Relaxed structures from a DFT study of an O vacancy near the interface of SiO2 on the polar faces of GaN

They can include metastable forms and reference structures, such as a clean host or a free molecule. Learned potentials proposed many of the starting structures, and made any amorphous part.

A periodic cell (Ga79H6N75O72Si33, charge +1, net moment 1 μB), relaxed in r2SCAN:
265
Lattice="11.4786 0 0 -0.4415 11.4701 0 0.483 -0.349 25.1699" pbc="T T T"
N 2.28 8.871 0.44
N 8.443 7.235 0.506
N 4.584 11.134 0.6
N 9.368 4.205 0.691
N 6.239 4.905 0.745
N 3.21 5.754 0.713
N 0.104 6.499 0.72
N 5.395 8.038 0.682
N 0.997 3.488 0.85
N 10.693 9.587 0.826
N 7.707 10.381 0.823
N 1.872 0.479 0.855
N 10.302 1.211 0.907
N 7.185 1.945 0.893
N 4.098 2.745 0.969
Ga 4.057 9.369 1.224
Ga 8.004 5.457 1.27
Ga 1.867 7.078 1.274
Ga 10.242 7.758 1.259
Ga 7.181 8.576 1.33
Ga 1.009 10.111 1.336
Ga 6.745 0.136 1.393
Ga 3.706 0.904 1.354
Ga 8.963 2.455 1.44
Ga 2.75 4.017 1.442
Ga 11.109 4.757 1.368
Ga 4.985 6.225 1.373
Ga 0.552 1.726 1.512
Ga 5.869 3.207 1.528
Ga 9.438 10.91 1.497
N 10.24 7.791 3.243
N 4.079 9.333 3.218
N 6.742 0.135 3.345
N 3.668 0.904 3.331
N 11.135 4.737 3.321
N 8.049 5.512 3.254
N 4.976 6.272 3.311
N 1.887 7.061 3.25
N 7.178 8.554 3.276
N 1.009 10.085 3.288
N 0.572 1.692 3.426
N 8.941 2.453 3.388
N 5.859 3.206 3.438
N 2.755 3.992 3.371
N 9.404 10.86 3.416
Ga 0.108 6.536 3.907
Ga 8.496 7.276 3.937
Ga 5.402 8.064 3.924
Ga 2.337 8.829 3.934
Ga 1.903 0.392 3.971
Ga 10.276 1.184 4.029
Ga 7.181 1.915 4.013
Ga 4.074 2.694 4.004
Ga 0.989 3.49 4.003
Ga 9.364 4.255 3.967
Ga 6.306 5.012 3.982
Ga 3.206 5.784 3.951
Ga 10.729 9.554 3.951
Ga 7.625 10.33 3.977
Ga 4.533 11.093 3.963
N 1.889 0.387 5.922
N 7.168 1.92 5.947
N 0.991 3.469 5.932
N 9.364 4.25 5.916
N 6.298 5.008 5.928
N 3.223 5.769 5.895
N 0.12 6.528 5.878
N 8.498 7.283 5.899
N 5.419 8.056 5.895
N 2.344 8.834 5.894
N 10.74 9.563 5.902
N 7.629 10.329 5.929
N 4.54 11.095 5.926
N 10.279 1.169 5.973
N 4.071 2.699 5.953
Ga 8.933 2.457 6.541
Ga 11.141 4.737 6.532
Ga 1.9 7.042 6.504
Ga 10.264 7.796 6.537
Ga 6.749 0.133 6.572
Ga 3.647 0.898 6.558
Ga 0.588 1.678 6.567
Ga 5.852 3.221 6.556
Ga 2.746 4 6.557
Ga 8.048 5.514 6.591
Ga 4.978 6.277 6.571
Ga 7.182 8.551 6.571
Ga 4.106 9.316 6.573
Ga 1.009 10.085 6.574
Ga 9.408 10.824 6.55
N 1.927 7.042 8.432
N 6.763 0.134 8.53
N 3.643 0.899 8.511
N 0.604 1.665 8.525
N 8.92 2.449 8.47
N 5.844 3.223 8.505
N 2.719 4.008 8.499
N 11.139 4.713 8.477
N 4.987 6.269 8.536
N 10.261 7.795 8.493
N 7.196 8.553 8.538
N 4.125 9.311 8.549
N 9.432 10.808 8.501
N 8.033 5.506 8.556
N 1.015 10.089 8.551
Ga 10.266 1.171 9.019
Ga 0.159 6.517 8.998
Ga 7.164 1.944 9.134
Ga 4.05 2.726 9.066
Ga 9.371 4.216 9.13
Ga 2.332 8.791 9.139
Ga 4.545 11.127 9.127
Ga 1.906 0.392 9.222
Ga 0.977 3.458 9.18
Ga 6.265 4.979 9.233
Ga 3.213 5.769 9.177
Ga 8.511 7.279 9.197
Ga 5.459 8.022 9.203
Ga 10.748 9.54 9.204
Ga 7.672 10.337 9.17
N 10.236 1.177 10.901
N 0.227 6.514 10.866
N 3.991 2.753 10.954
N 7.129 1.946 11.087
N 9.359 4.195 11.072
N 3.227 5.76 11.104
N 2.372 8.791 11.089
N 7.742 10.359 11.123
N 4.536 11.141 11.115
N 0.908 3.425 11.206
N 6.223 4.945 11.246
N 8.514 7.261 11.18
N 5.487 8.041 11.229
N 1.93 0.4 11.282
N 10.799 9.481 11.254
Ga 4.127 9.328 11.475
Ga 11.111 4.831 11.596
Ga 6.799 0.151 11.702
Ga 3.746 1.038 11.731
Ga 0.443 1.573 11.688
Ga 8.924 2.407 11.671
Ga 5.725 3.111 11.721
Ga 10.354 7.592 11.656
Ga 9.542 10.898 11.677
Ga 2.721 3.994 11.795
Ga 8.02 5.439 11.765
Ga 1.894 6.994 11.785
Ga 4.922 6.253 11.943
Ga 7.273 8.608 11.882
Ga 1.105 10.03 11.916
O 10.656 6.006 13.064
O 10.964 0.302 13.195
O 4.891 2.025 13.215
H 2.727 3.932 13.321
H 1.676 6.945 13.295
O 8.947 1.979 13.441
O 6.653 -0.157 13.453
O 8.187 5.299 13.56
O 7.404 8.93 13.682
O 1.547 9.814 13.663
O 4.844 6.307 13.777
Si 9.614 5.559 14.232
Si 9.835 0.912 14.252
Si 7.083 10.351 14.393
Si 4.976 2.408 14.81
O 3.259 8.084 14.84
O 8.511 11.104 14.77
O 6.09 3.608 14.879
Si 2.433 9.469 14.943
O 10.112 4.236 14.998
Si 3.976 6.653 15.089
O 3.541 10.65 15.108
O 3.533 2.91 15.34
O 2.836 5.495 15.325
O 9.638 6.819 15.262
O 10.588 1.66 15.481
O 0.99 3.5 15.645
O 6.136 10.24 15.724
O 5.461 1.206 15.777
Si 10.91 3.19 15.922
Si 2.503 4.022 15.907
O 7.395 5.802 16.04
Si 4.79 11.088 16.033
Si 6.789 4.282 16.171
O 1.542 9.4 16.288
Si 8.523 6.928 16.406
O 4.827 6.777 16.51
O 8.159 8.517 16.583
O 7.91 3.26 16.747
O 10.512 9.821 16.863
O 5.635 4.425 17.307
Si 9.001 9.636 17.378
O 10.388 3.332 17.482
O 2.604 4.095 17.499
Si 0.518 9.526 17.49
O 4.421 10.832 17.593
O 8.159 11.031 17.569
Si 5.278 5.928 17.834
O 9.116 6.521 17.859
Si 8.866 3.24 18.054
O 0.477 8.161 18.373
O 0.946 10.778 18.453
O 6.604 6.427 18.679
Si 8.072 0.344 18.863
O 8.602 1.837 18.876
Si 2.759 4.85 18.896
O 4.054 5.83 18.877
O 9.183 9.21 18.957
Si 4.984 -0.221 19.142
O 8.409 4.394 19.097
Si 8.142 6.002 19.052
O 1.454 5.763 19.207
O 6.61 0.049 19.387
O 4.208 1.18 19.373
Si 0.999 7.255 19.623
O 2.974 3.642 19.929
Si 1.222 -0.145 19.971
O 4.001 10.031 20.069
O 1.752 1.357 20.194
O 11.08 -0.274 20.294
Si 3.215 2.1 20.297
O 2.29 7.989 20.253
Si 9.495 10.08 20.267
O 8.594 6.675 20.443
O 11.238 7.1 20.676
Si 2.826 9.338 20.968
O 1.565 10.371 21
Si 9.779 7.352 21.308
O 9.553 8.989 21.418
O 3.934 2.218 21.726
O 5.358 0.06 22.323
O 3.21 8.949 22.49
Si 4.833 1.484 22.836
O 9.645 6.776 22.82
O 5.721 8.971 23.386
O 4.916 4.484 23.499
O 11.044 4.618 23.522
O 1.096 7.658 23.508
O 6.047 2.248 23.593
O 9.786 2.247 23.594
O 8.353 4.424 23.614
O 2.321 5.054 23.55
O 7.782 -0.241 23.749
O 1.124 1.207 23.719
O 6.966 6.587 23.65
O 4.264 6.923 23.793
Si 2.256 8.713 23.808
O 8.333 8.665 23.783
Ga 5.589 10.707 23.788
O 9.904 10.687 23.792
Ga 0.758 5.904 23.938
Si 8.514 7.079 23.947
O 1.607 10.214 23.87
O 3.705 1.01 23.966
Si 9.783 3.785 24.037
Ga 6.597 4.024 23.977
Ga 10.859 0.92 24.118
Si 3.769 5.393 24.087
Si 5.719 7.576 24.083
Si 8.443 10.194 24.229
Si 2.299 0.287 24.27
H 7.635 1.568 25.037
H 1.492 3.082 24.996
H 11.128 9.357 24.979
H 4.663 2.425 25.125

A periodic cell (Ga79H6N75O72Si33, charge +2), relaxed in r2SCAN:
265
Lattice="11.4786 0 0 -0.4415 11.4701 0 0.483 -0.349 25.1699" pbc="T T T"
N 2.302 8.843 0.443
N 8.46 7.188 0.568
N 4.598 11.117 0.596
N 9.393 4.179 0.704
N 3.236 5.731 0.721
N 0.13 6.478 0.736
N 5.415 8.019 0.696
N 1.886 0.452 0.842
N 6.259 4.876 0.754
N 10.708 9.559 0.833
N 7.72 10.364 0.839
N 10.318 1.183 0.906
N 7.204 1.926 0.895
N 1.016 3.464 0.853
N 4.116 2.718 0.966
Ga 4.077 9.355 1.235
Ga 8.022 5.41 1.311
Ga 1.896 7.056 1.291
Ga 10.267 7.735 1.29
Ga 1.026 10.087 1.339
Ga 6.759 0.12 1.401
Ga 3.718 0.882 1.359
Ga 2.77 3.992 1.447
Ga 11.132 4.732 1.388
Ga 5.01 6.202 1.387
Ga 7.195 8.565 1.362
Ga 0.568 1.7 1.511
Ga 8.983 2.427 1.451
Ga 5.884 3.181 1.538
Ga 9.454 10.888 1.51
N 4.1 9.321 3.224
N 3.684 0.89 3.333
N 11.155 4.722 3.335
N 8.069 5.49 3.28
N 5 6.258 3.321
N 1.909 7.047 3.259
N 10.26 7.776 3.262
N 7.198 8.542 3.298
N 1.027 10.071 3.29
N 6.76 0.124 3.352
N 0.59 1.678 3.426
N 8.961 2.436 3.396
N 5.879 3.19 3.446
N 2.776 3.978 3.376
N 9.423 10.848 3.426
Ga 0.131 6.523 3.92
Ga 5.42 8.052 3.937
Ga 2.358 8.819 3.94
Ga 1.92 0.38 3.977
Ga 10.297 1.171 4.041
Ga 7.202 1.902 4.027
Ga 4.095 2.679 4.009
Ga 1.011 3.473 4.011
Ga 9.385 4.234 3.986
Ga 6.323 4.995 4
Ga 3.229 5.771 3.956
Ga 8.514 7.259 3.954
Ga 10.747 9.544 3.963
Ga 7.643 10.322 3.992
Ga 4.552 11.083 3.97
N 1.908 0.386 5.93
N 1.012 3.464 5.943
N 9.382 4.239 5.933
N 6.319 5.002 5.944
N 3.246 5.767 5.897
N 0.14 6.525 5.885
N 8.515 7.275 5.913
N 5.439 8.053 5.904
N 2.366 8.83 5.897
N 10.756 9.562 5.912
N 7.649 10.326 5.943
N 4.562 11.091 5.931
N 10.3 1.165 5.986
N 7.193 1.916 5.962
N 4.097 2.694 5.956
Ga 11.158 4.736 6.535
Ga 1.923 7.039 6.506
Ga 10.281 7.792 6.542
Ga 6.77 0.13 6.585
Ga 3.67 0.896 6.556
Ga 0.605 1.674 6.579
Ga 8.956 2.449 6.567
Ga 5.877 3.215 6.57
Ga 2.775 3.998 6.55
Ga 8.069 5.507 6.609
Ga 5 6.275 6.58
Ga 7.201 8.549 6.581
Ga 4.127 9.313 6.579
Ga 1.029 10.08 6.572
Ga 9.426 10.825 6.566
N 1.949 7.045 8.434
N 6.784 0.14 8.543
N 3.671 0.907 8.508
N 8.945 2.445 8.503
N 5.871 3.226 8.521
N 2.757 4.02 8.49
N 11.149 4.726 8.479
N 5.012 6.277 8.544
N 10.275 7.8 8.492
N 7.216 8.559 8.547
N 1.034 10.09 8.546
N 9.447 10.82 8.519
N 0.622 1.677 8.55
N 8.055 5.504 8.578
N 4.147 9.318 8.556
Ga 0.176 6.532 8.995
Ga 10.284 1.168 9.061
Ga 4.075 2.732 9.069
Ga 1.012 3.498 9.139
Ga 2.354 8.795 9.135
Ga 4.568 11.134 9.132
Ga 1.941 0.388 9.192
Ga 7.183 1.943 9.159
Ga 9.39 4.214 9.155
Ga 6.283 4.986 9.245
Ga 3.239 5.782 9.178
Ga 8.527 7.286 9.204
Ga 5.481 8.03 9.212
Ga 10.761 9.545 9.199
Ga 7.687 10.339 9.189
N 0.244 6.537 10.862
N 10.288 1.18 10.972
N 4.013 2.765 10.958
N 7.149 1.95 11.119
N 9.379 4.192 11.111
N 3.254 5.786 11.107
N 2.387 8.81 11.086
N 7.748 10.368 11.139
N 4.553 11.158 11.118
N 0.958 3.501 11.16
N 8.523 7.274 11.19
N 5.503 8.058 11.244
N 10.805 9.485 11.211
N 1.958 0.417 11.272
N 6.232 4.961 11.268
Ga 0.541 1.671 11.499
Ga 4.142 9.347 11.471
Ga 11.128 4.866 11.589
Ga 10.367 7.615 11.647
Ga 6.811 0.151 11.734
Ga 3.77 1.05 11.746
Ga 8.948 2.398 11.73
Ga 5.742 3.124 11.721
Ga 9.545 10.874 11.729
Ga 2.763 4.027 11.791
Ga 8.031 5.455 11.771
Ga 1.911 7.014 11.779
Ga 7.284 8.621 11.904
Ga 1.087 10.043 11.869
Ga 4.935 6.282 11.961
O 10.647 6.068 13.053
O 4.824 2.017 13.241
O 10.737 -0.027 13.343
H 2.75 3.937 13.32
H 1.701 6.94 13.29
O 8.877 1.867 13.47
O 6.154 11.26 13.475
O 8.171 5.346 13.58
O 1.449 9.782 13.622
O 7.415 8.934 13.72
O 4.801 6.387 13.802
Si 9.629 5.542 14.203
Si 9.728 0.792 14.317
Si 7.004 10.319 14.456
Si 4.918 2.435 14.818
O 5.986 3.682 14.815
O 10.153 4.138 14.785
O 3.176 8.13 14.898
Si 2.386 9.535 14.871
O 3.499 10.729 14.925
O 8.318 11.141 15.021
Si 3.908 6.7 15.102
O 2.798 5.509 15.324
O 9.685 6.681 15.361
O 10.555 1.601 15.479
O 3.52 2.932 15.466
O 0.985 3.444 15.566
O 5.463 1.229 15.774
Si 10.902 3.148 15.802
O 5.998 10.187 15.757
Si 2.441 4.05 15.924
O 7.27 5.926 16.011
Si 4.683 11.111 15.952
Si 6.687 4.396 16.078
O 1.553 9.636 16.25
Si 8.497 6.926 16.398
O 8.252 8.534 16.527
O 7.869 3.393 16.566
O 4.722 6.822 16.553
O 10.525 10.036 16.875
O 10.35 3.429 17.343
O 5.561 4.465 17.263
Si 9.054 9.633 17.378
Si 0.548 9.723 17.446
O 2.347 4.226 17.523
O 4.187 10.876 17.49
O 8.041 10.88 17.679
Si 5.16 5.937 17.85
Si 8.824 3.323 17.86
O 8.989 6.514 17.892
O 0.514 8.285 18.247
Si 7.748 0.532 18.44
O 1.012 10.866 18.515
O 8.546 1.857 18.571
O 6.481 6.392 18.743
Si 2.584 4.91 18.943
O 3.919 5.833 18.887
O 9.301 9.127 18.903
Si 4.781 -0.164 19.027
O 8.296 4.329 19.002
Si 8.013 5.926 19.038
O 6.393 0.303 19.16
O 3.916 1.164 19.33
O 1.305 5.896 19.352
Si 0.976 7.456 19.551
O 2.781 3.68 19.954
O 4.08 10.029 19.994
Si 1.274 -0.137 20.064
O 1.543 1.431 20.302
Si 3.041 2.136 20.336
O 2.211 8.163 20.255
Si 10.077 9.346 20.263
O 10.813 10.739 20.449
O 8.561 6.412 20.483
O 10.985 7.771 20.51
Si 2.939 9.423 21
O 1.823 10.589 21.08
Si 9.504 7.284 21.41
O 9.084 8.859 21.417
O 3.911 2.212 21.681
O 5.336 0.035 22.311
O 3.283 8.915 22.485
Si 4.813 1.472 22.806
O 9.644 6.697 22.876
O 5.764 8.953 23.396
O 6.042 2.231 23.545
O 4.952 4.486 23.492
O 11.067 4.604 23.529
O 1.16 7.608 23.464
O 9.808 2.228 23.598
O 8.378 4.409 23.635
O 2.355 5.013 23.556
O 1.12 1.147 23.697
O 6.978 6.558 23.672
O 7.8 -0.279 23.75
O 4.276 6.914 23.807
Si 2.311 8.669 23.809
O 9.918 10.636 23.793
Ga 5.602 10.698 23.78
O 3.693 1.016 23.942
O 8.381 8.601 23.864
O 1.657 10.169 23.853
Ga 6.617 3.99 23.988
Ga 0.804 5.865 23.976
Si 8.514 7.016 24.043
Ga 10.858 0.878 24.118
Si 9.81 3.761 24.056
Si 3.799 5.373 24.1
Si 5.736 7.562 24.103
Si 8.456 10.155 24.242
Si 2.308 0.251 24.258
H 7.662 1.545 25.039
H 1.51 3.065 24.999
H 11.135 9.331 24.987
H 4.677 2.395 25.122

A periodic cell (Ga79H6N75O72Si33, charge +2), relaxed in r2SCAN:
265
Lattice="11.4786 0 0 -0.4415 11.4701 0 0.483 -0.349 25.1699" pbc="T T T"
N 8.456 7.203 0.503
N 2.276 8.835 0.463
N 4.591 11.102 0.599
N 9.378 4.172 0.706
N 3.213 5.722 0.728
N 0.112 6.463 0.741
N 5.404 8.005 0.691
N 6.247 4.875 0.754
N 10.705 9.561 0.831
N 7.721 10.332 0.806
N 1.894 0.463 0.854
N 10.311 1.174 0.91
N 7.198 1.911 0.893
N 1.006 3.46 0.858
N 4.109 2.715 0.971
Ga 4.064 9.339 1.221
Ga 8.014 5.425 1.27
Ga 1.873 7.044 1.289
Ga 10.254 7.731 1.26
Ga 7.191 8.538 1.33
Ga 1.017 10.097 1.343
Ga 6.762 0.099 1.375
Ga 3.723 0.878 1.358
Ga 8.974 2.421 1.441
Ga 2.76 3.984 1.448
Ga 11.117 4.724 1.379
Ga 4.992 6.193 1.377
Ga 0.561 1.698 1.509
Ga 5.881 3.174 1.526
Ga 9.444 10.877 1.495
N 10.254 7.772 3.249
N 4.091 9.312 3.217
N 6.759 0.111 3.336
N 3.683 0.886 3.337
N 11.149 4.717 3.334
N 8.065 5.492 3.258
N 4.988 6.251 3.317
N 1.899 7.041 3.264
N 7.193 8.532 3.276
N 1.021 10.07 3.293
N 0.585 1.675 3.428
N 8.956 2.432 3.392
N 5.874 3.184 3.441
N 2.769 3.972 3.381
N 9.417 10.84 3.415
Ga 0.12 6.518 3.91
Ga 8.511 7.257 3.936
Ga 5.416 8.046 3.916
Ga 2.35 8.813 3.931
Ga 1.915 0.376 3.968
Ga 10.291 1.163 4.025
Ga 7.197 1.892 4.004
Ga 4.09 2.676 4.003
Ga 1.002 3.47 4.004
Ga 9.378 4.234 3.965
Ga 6.322 4.993 3.974
Ga 3.219 5.767 3.951
Ga 10.741 9.537 3.95
Ga 7.64 10.308 3.97
Ga 4.551 11.072 3.951
N 1.903 0.38 5.924
N 7.19 1.909 5.945
N 1.009 3.462 5.942
N 9.384 4.239 5.921
N 6.318 5 5.926
N 3.239 5.764 5.903
N 0.136 6.518 5.888
N 8.516 7.273 5.903
N 5.437 8.05 5.891
N 2.36 8.828 5.894
N 10.756 9.555 5.905
N 7.651 10.317 5.925
N 4.559 11.083 5.917
N 10.299 1.158 5.976
N 4.09 2.693 5.962
Ga 3.665 0.882 6.536
Ga 8.955 2.447 6.536
Ga 5.88 3.214 6.54
Ga 2.763 3.997 6.546
Ga 11.156 4.731 6.532
Ga 1.915 7.042 6.5
Ga 10.28 7.79 6.534
Ga 9.426 10.816 6.548
Ga 6.769 0.119 6.553
Ga 0.605 1.671 6.56
Ga 8.069 5.504 6.584
Ga 5 6.273 6.555
Ga 7.2 8.544 6.563
Ga 4.122 9.306 6.563
Ga 1.025 10.077 6.568
N 1.943 7.057 8.436
N 6.785 0.124 8.51
N 3.662 0.89 8.493
N 0.627 1.679 8.534
N 8.949 2.45 8.471
N 5.877 3.225 8.501
N 2.743 4.021 8.513
N 11.159 4.713 8.494
N 5.01 6.278 8.528
N 10.283 7.798 8.493
N 7.217 8.556 8.533
N 4.141 9.311 8.544
N 9.455 10.812 8.507
N 8.057 5.5 8.555
N 1.032 10.093 8.552
Ga 10.291 1.17 9.022
Ga 4.081 2.71 8.996
Ga 0.176 6.525 9
Ga 7.196 1.922 9.101
Ga 9.389 4.214 9.139
Ga 3.239 5.805 9.143
Ga 2.353 8.807 9.146
Ga 4.571 11.122 9.105
Ga 1.924 0.394 9.203
Ga 0.997 3.466 9.153
Ga 6.288 4.995 9.213
Ga 8.531 7.279 9.18
Ga 5.48 8.034 9.194
Ga 10.768 9.543 9.205
Ga 7.692 10.338 9.166
N 10.279 1.195 10.909
N 4.032 2.736 10.899
N 0.25 6.524 10.867
N 7.166 1.916 11.055
N 9.389 4.198 11.095
N 3.253 5.809 11.104
N 2.395 8.818 11.11
N 7.762 10.368 11.122
N 4.563 11.154 11.086
N 6.228 4.97 11.248
N 8.532 7.257 11.15
N 5.506 8.059 11.218
N 1.946 0.422 11.261
N 0.976 3.457 11.337
N 10.825 9.49 11.256
Ga 4.157 9.354 11.496
Ga 5.798 3.107 11.594
Ga 2.807 4.027 11.558
Ga 11.125 4.869 11.632
Ga 6.818 0.139 11.742
Ga 3.764 1.016 11.681
Ga 0.472 1.575 11.706
Ga 8.947 2.402 11.667
Ga 10.361 7.611 11.656
Ga 9.555 10.899 11.682
Ga 8.038 5.454 11.765
Ga 1.895 7.035 11.787
Ga 7.304 8.603 11.851
Ga 1.123 10.06 11.927
Ga 4.946 6.313 11.972
O 10.598 6.12 13.04
O 10.89 0.252 13.218
O 4.93 2.039 13.172
H 3.672 4.146 13.192
H 1.662 6.986 13.296
O 8.823 1.891 13.405
O 6.084 11.107 13.438
O 8.15 5.332 13.577
O 7.47 8.823 13.654
O 1.627 10.082 13.671
O 4.674 6.511 13.792
Si 9.727 0.855 14.24
Si 4.501 3.235 14.163
Si 9.597 5.596 14.219
Si 7.01 10.194 14.39
O 5.807 4.061 14.606
O 8.385 11.059 14.745
O 10.21 4.214 14.759
O 3.082 8.231 14.908
Si 2.385 9.687 15.02
Si 3.782 6.793 15.114
O 3.366 2.961 15.245
O 2.69 5.537 15.252
O 9.616 6.787 15.312
O 3.544 10.825 15.28
O 10.489 1.649 15.435
O 6.008 9.884 15.656
O 0.893 3.494 15.78
Si 10.789 3.186 15.859
Si 2.375 4.088 15.927
Si 6.617 4.706 15.873
O 7.125 6.268 15.871
O 7.868 3.775 16.257
Si 8.431 7.126 16.342
O 1.378 9.576 16.29
Si 4.832 10.821 16.272
O 8.227 8.723 16.517
O 4.534 6.897 16.583
O 6.078 0.752 16.653
O 5.583 4.627 17.125
O 10.437 10.037 17.15
O 10.126 3.39 17.339
Si 8.862 9.883 17.431
O 7.997 11.211 17.401
O 2.709 4.111 17.467
Si 0.478 9.651 17.593
Si 8.533 3.429 17.706
O 4.216 10.351 17.706
Si 5.155 6.035 17.832
O 8.945 6.673 17.811
Si 7.191 0.665 17.864
O 7.883 2.06 18.23
O 0.4 8.268 18.489
O 1.014 10.847 18.564
O 6.465 6.592 18.651
O 8.165 4.487 18.875
Si 2.751 4.803 18.904
O 4.051 5.763 18.973
Si 7.984 6.091 18.977
O 1.442 5.752 19.059
O 8.796 9.488 19.063
O 6.442 0.03 19.169
Si 4.418 11.066 19.163
O 3.988 0.975 19.33
Si 0.966 7.191 19.608
O 2.876 3.544 19.886
Si 1.239 -0.167 20.101
O 3.975 9.919 20.216
Si 3.189 2.022 20.311
O 2.23 7.879 20.327
Si 9.71 9.862 20.272
O 10.619 11.136 20.34
O 1.703 1.322 20.444
O 8.527 6.625 20.405
O 11.21 6.833 20.618
Si 2.78 9.224 21.049
O 1.504 10.25 21.08
Si 9.78 7.128 21.284
O 9.751 8.789 21.389
O 4.068 2.21 21.64
O 5.352 0.013 22.34
O 3.188 8.842 22.558
Si 4.867 1.46 22.819
O 9.614 6.63 22.803
O 5.749 8.928 23.394
O 4.907 4.413 23.529
O 11.062 4.563 23.543
O 6.082 2.201 23.597
O 9.777 2.205 23.614
O 8.361 4.386 23.64
O 2.325 5.038 23.554
O 1.034 7.642 23.561
O 7.798 -0.295 23.744
O 1.119 1.181 23.729
O 6.972 6.545 23.663
O 8.401 8.611 23.73
O 4.287 6.869 23.808
O 9.919 10.648 23.766
Ga 5.602 10.666 23.786
O 3.689 1.038 23.923
Si 8.521 7.023 23.944
Si 2.218 8.675 23.862
O 1.618 10.196 23.891
Ga 6.604 3.979 23.982
Ga 0.759 5.865 23.96
Ga 10.858 0.881 24.118
Si 9.79 3.742 24.053
Si 3.775 5.351 24.101
Si 5.729 7.535 24.092
Si 8.462 10.139 24.21
Si 2.312 0.277 24.267
H 7.649 1.543 25.035
H 1.498 3.059 25.004
H 11.139 9.328 24.984
H 4.664 2.397 25.125
